Relaxed surfaces of Ta2Al2GeSi (Amm2)

Miller indices refer to the conventional cell with roughly a = 3.6 Å, b = 3.7 Å, c = 13.8 Å. A slab's termination, or an adsorbate's site, needn't be the most stable one. Unless it was free, the lattice is the bulk crystal's, which may come from another functional.

A (001) slab (4 Al, 2 Ge, 2 Si and 4 Ta atoms), relaxed in RPBE with the first 6 atoms held:
12
Lattice="3.7195 0 0 0 3.7579 0 0 0 26.9757" pbc="T T F"
Si 1.86 0 6.244
Ta 0 1.879 6.575
Al 0 0 8.681
Al 1.86 1.879 8.696
Ta 1.86 0 10.878
Ge 0 1.879 11.281
Si 1.86 1.879 13.199
Ta 0 0 13.564
Al 1.86 0 15.74
Al 0 1.879 15.727
Ta 1.86 1.879 17.852
Ge 0 0 18.356

A (001) slab with H added as an adsorbate (16 Al, 8 Ge, 1 H, 8 Si and 16 Ta atoms), relaxed in RPBE with the first 24 atoms held:
49
Lattice="0 7.5158 0 -7.439 -3.7579 0 0 0 26.9757" pbc="T T F"
Ge -3.719 0 6.121
Ge 0 0 6.121
Ge -3.719 3.758 6.121
Ge 0 3.758 6.121
Ta -5.579 -1.879 6.626
Ta -5.579 1.879 6.626
Ta -1.86 1.879 6.626
Ta -1.86 5.637 6.626
Al -5.579 0 8.738
Al -1.86 0 8.738
Al -5.579 3.758 8.738
Al -1.86 3.758 8.738
Al -3.719 -1.879 8.752
Al -3.719 1.879 8.752
Al 0 1.879 8.752
Al 0 5.637 8.752
Ta -3.719 0 10.916
Ta 0 0 10.916
Ta -3.719 3.758 10.916
Ta 0 3.758 10.916
Si -5.579 -1.879 11.281
Si -5.579 1.879 11.281
Si -1.86 1.879 11.281
Si -1.86 5.637 11.281
Ge -3.719 -1.879 13.193
Ge -3.719 1.879 13.199
Ge -0.001 1.879 13.193
Ge 0.001 5.637 13.193
Ta -5.578 -0.001 13.609
Ta -1.861 -0.001 13.609
Ta -5.578 3.759 13.609
Ta -1.861 3.759 13.609
Al -5.576 -1.879 15.789
Al -3.719 0.005 15.809
Al 0 0 15.799
Al -5.576 1.879 15.793
Al -1.863 1.879 15.793
Al -3.719 3.753 15.809
Al 0 3.758 15.799
Al -1.863 5.637 15.789
Ta -7.434 1.879 17.906
Ta -3.719 1.879 17.905
Ta -0.005 1.879 17.906
Ta -3.719 -1.879 18.003
Si -5.585 0.002 18.233
Si -1.854 0.002 18.233
Si -5.585 3.756 18.233
Si -1.854 3.756 18.233
H -3.719 -1.879 19.812

A (001) slab with H added as an adsorbate (16 Al, 8 Ge, 1 H, 8 Si and 16 Ta atoms), relaxed in RPBE with the first 24 atoms held:
49
Lattice="0 7.5158 0 -7.439 -3.7579 0 0 0 26.9757" pbc="T T F"
Si -5.579 0 6.244
Si -1.86 0 6.244
Si -5.579 3.758 6.244
Si -1.86 3.758 6.244
Ta -3.719 -1.879 6.575
Ta -3.719 1.879 6.575
Ta 0 1.879 6.575
Ta 0 5.637 6.575
Al -5.579 -1.879 8.696
Al -3.719 0 8.681
Al 0 0 8.681
Al -5.579 1.879 8.696
Al -1.86 1.879 8.696
Al -3.719 3.758 8.681
Al 0 3.758 8.681
Al -1.86 5.637 8.696
Ta -5.579 0 10.878
Ta -1.86 0 10.878
Ta -5.579 3.758 10.878
Ta -1.86 3.758 10.878
Ge -3.719 -1.879 11.281
Ge -3.719 1.879 11.281
Ge 0 1.879 11.281
Ge 0 5.637 11.281
Si -5.579 -1.88 13.211
Si -5.579 1.878 13.214
Si -1.86 1.878 13.205
Si -1.859 5.636 13.205
Ta -7.437 -3.757 13.562
Ta -7.437 -0.002 13.563
Ta -3.722 -0.002 13.563
Ta -3.721 3.759 13.562
Al -7.434 -1.88 15.728
Al -3.723 -1.88 15.727
Al -5.579 0.006 15.745
Al -1.86 0 15.734
Al -7.438 1.879 15.733
Al -3.721 1.878 15.733
Al -5.579 3.75 15.745
Al -1.859 3.757 15.734
Ta -5.579 1.879 17.844
Ta -1.862 1.879 17.844
Ta -1.857 5.637 17.845
Ta -5.579 -1.88 17.947
Ge -3.712 0.004 18.349
Ge -0.008 -0.004 18.35
Ge -3.712 3.754 18.35
Ge -0.007 3.762 18.349
H -5.579 -1.878 19.76

A (001) slab with H added as an adsorbate (16 Al, 8 Ge, 1 H, 8 Si and 16 Ta atoms), relaxed in RPBE with the first 24 atoms held:
49
Lattice="0 7.5158 0 -7.439 -3.7579 0 0 0 26.9757" pbc="T T F"
Ge -3.719 0 6.121
Ge 0 0 6.121
Ge -3.719 3.758 6.121
Ge 0 3.758 6.121
Ta -5.579 -1.879 6.626
Ta -5.579 1.879 6.626
Ta -1.86 1.879 6.626
Ta -1.86 5.637 6.626
Al -5.579 0 8.738
Al -1.86 0 8.738
Al -5.579 3.758 8.738
Al -1.86 3.758 8.738
Al -3.719 -1.879 8.752
Al -3.719 1.879 8.752
Al 0 1.879 8.752
Al 0 5.637 8.752
Ta -3.719 0 10.916
Ta 0 0 10.916
Ta -3.719 3.758 10.916
Ta 0 3.758 10.916
Si -5.579 -1.879 11.281
Si -5.579 1.879 11.281
Si -1.86 1.879 11.281
Si -1.86 5.637 11.281
Ge -3.72 -1.877 13.203
Ge -3.72 1.877 13.203
Ge 0 1.881 13.203
Ge 0 5.635 13.203
Ta -5.579 0 13.603
Ta -1.853 0 13.597
Ta -5.579 3.758 13.604
Ta -1.867 3.758 13.597
Al -5.579 -1.877 15.808
Al -3.715 0 15.796
Al -5.579 1.877 15.808
Al -1.86 1.879 15.784
Al -7.437 3.758 15.819
Al -3.721 3.758 15.819
Al -0.005 3.758 15.796
Al -1.86 5.637 15.784
Ta -3.712 -1.875 17.912
Ta -3.712 1.875 17.912
Ta -0.007 1.883 17.912
Ta -0.007 5.633 17.912
Si -5.579 0 18.191
Si -1.857 0 18.216
Si -1.863 3.758 18.216
Si -5.579 3.758 18.814
H -5.579 3.758 20.341

A (001) slab with N added as an adsorbate (16 Al, 8 Ge, 1 N, 8 Si and 16 Ta atoms), relaxed in RPBE with the first 24 atoms held:
49
Lattice="0 7.5158 0 -7.439 -3.7579 0 0 0 26.9757" pbc="T T F"
Ge -3.719 0 6.121
Ge 0 0 6.121
Ge -3.719 3.758 6.121
Ge 0 3.758 6.121
Ta -5.579 -1.879 6.626
Ta -5.579 1.879 6.626
Ta -1.86 1.879 6.626
Ta -1.86 5.637 6.626
Al -5.579 0 8.738
Al -1.86 0 8.738
Al -5.579 3.758 8.738
Al -1.86 3.758 8.738
Al -3.719 -1.879 8.752
Al -3.719 1.879 8.752
Al 0 1.879 8.752
Al 0 5.637 8.752
Ta -3.719 0 10.916
Ta 0 0 10.916
Ta -3.719 3.758 10.916
Ta 0 3.758 10.916
Si -5.579 -1.879 11.281
Si -5.579 1.879 11.281
Si -1.86 1.879 11.281
Si -1.86 5.637 11.281
Ge -7.438 -1.878 13.206
Ge -3.72 -1.878 13.206
Ge -3.719 1.883 13.19
Ge -0.001 5.641 13.19
Ta -5.579 0.007 13.602
Ta -1.855 -0.001 13.604
Ta -5.579 3.762 13.62
Ta -1.865 3.757 13.604
Al -7.436 -3.754 15.845
Al -5.579 -1.879 15.794
Al -3.703 -0.004 15.779
Al -5.579 1.875 15.753
Al -1.867 1.876 15.783
Al -3.722 3.761 15.845
Al -0.017 3.754 15.779
Al -1.853 5.633 15.783
Ta -3.667 -1.846 17.907
Ta -0.052 1.911 17.907
Si -5.579 -0.099 17.987
Ta -7.353 1.863 17.963
Ta -3.805 1.863 17.963
Si -1.834 0.018 18.255
Si -1.886 3.776 18.255
Si -5.579 3.999 18.663
N -5.579 2.307 19.113

A (001) slab with N added as an adsorbate (16 Al, 8 Ge, 1 N, 8 Si and 16 Ta atoms), relaxed in RPBE with the first 24 atoms held:
49
Lattice="0 7.5158 0 -7.439 -3.7579 0 0 0 26.9757" pbc="T T F"
Ge -3.719 0 6.121
Ge 0 0 6.121
Ge -3.719 3.758 6.121
Ge 0 3.758 6.121
Ta -5.579 -1.879 6.626
Ta -5.579 1.879 6.626
Ta -1.86 1.879 6.626
Ta -1.86 5.637 6.626
Al -5.579 0 8.738
Al -1.86 0 8.738
Al -5.579 3.758 8.738
Al -1.86 3.758 8.738
Al -3.719 -1.879 8.752
Al -3.719 1.879 8.752
Al 0 1.879 8.752
Al 0 5.637 8.752
Ta -3.719 0 10.916
Ta 0 0 10.916
Ta -3.719 3.758 10.916
Ta 0 3.758 10.916
Si -5.579 -1.879 11.281
Si -5.579 1.879 11.281
Si -1.86 1.879 11.281
Si -1.86 5.637 11.281
Ge -3.72 1.882 13.197
Ge 0 1.879 13.201
Ge -3.72 5.633 13.197
Ge 0 5.637 13.201
Ta -5.579 0 13.625
Ta -1.861 0 13.625
Ta -5.595 3.758 13.596
Ta -1.846 3.758 13.597
Al -3.721 3.758 15.743
Al -5.583 -1.892 15.808
Al -7.426 0 15.82
Al -3.72 0 15.795
Al -0.015 0 15.818
Al -5.583 1.892 15.808
Al -1.858 1.893 15.807
Al -1.858 5.623 15.807
Ta -3.721 1.947 17.906
Ta -0.002 1.878 17.945
Ta -3.721 5.569 17.906
Ta -0.002 5.638 17.945
Si -5.604 3.758 18.17
Si -1.838 3.758 18.167
Si -5.48 0 18.412
Si -1.966 0 18.403
N -3.721 0 19.097

A (001) slab (16 Al, 8 Ge, 8 Si and 16 Ta atoms), relaxed in RPBE with the first 24 atoms held:
48
Lattice="0 7.5158 0 -7.439 -3.7579 0 0 0 26.9757" pbc="T T F"
Ge -3.719 0 6.121
Ge 0 0 6.121
Ge -3.719 3.758 6.121
Ge 0 3.758 6.121
Ta -5.579 -1.879 6.626
Ta -5.579 1.879 6.626
Ta -1.86 1.879 6.626
Ta -1.86 5.637 6.626
Al -5.579 0 8.738
Al -1.86 0 8.738
Al -5.579 3.758 8.738
Al -1.86 3.758 8.738
Al -3.719 -1.879 8.752
Al -3.719 1.879 8.752
Al 0 1.879 8.752
Al 0 5.637 8.752
Ta -3.719 0 10.916
Ta 0 0 10.916
Ta -3.719 3.758 10.916
Ta 0 3.758 10.916
Si -5.579 -1.879 11.281
Si -5.579 1.879 11.281
Si -1.86 1.879 11.281
Si -1.86 5.637 11.281
Ge -3.719 -1.879 13.189
Ge -3.72 1.879 13.191
Ge -0.001 1.879 13.189
Ge 0.001 5.637 13.191
Ta -5.579 0 13.614
Ta -1.86 0 13.614
Ta -5.579 3.758 13.615
Ta -1.859 3.758 13.614
Al -5.579 -1.879 15.794
Al -3.718 -0.001 15.805
Al -5.579 1.876 15.794
Al -1.86 1.878 15.791
Al -7.438 3.757 15.807
Al -3.72 3.757 15.807
Al -0.001 3.757 15.805
Al -1.86 5.636 15.791
Ta -3.718 1.879 17.915
Ta -0.001 1.879 17.915
Ta -3.718 5.637 17.915
Ta -0.001 5.637 17.915
Si -5.579 0 18.248
Si -1.861 -0.001 18.251
Si -5.579 3.757 18.26
Si -1.859 3.757 18.251
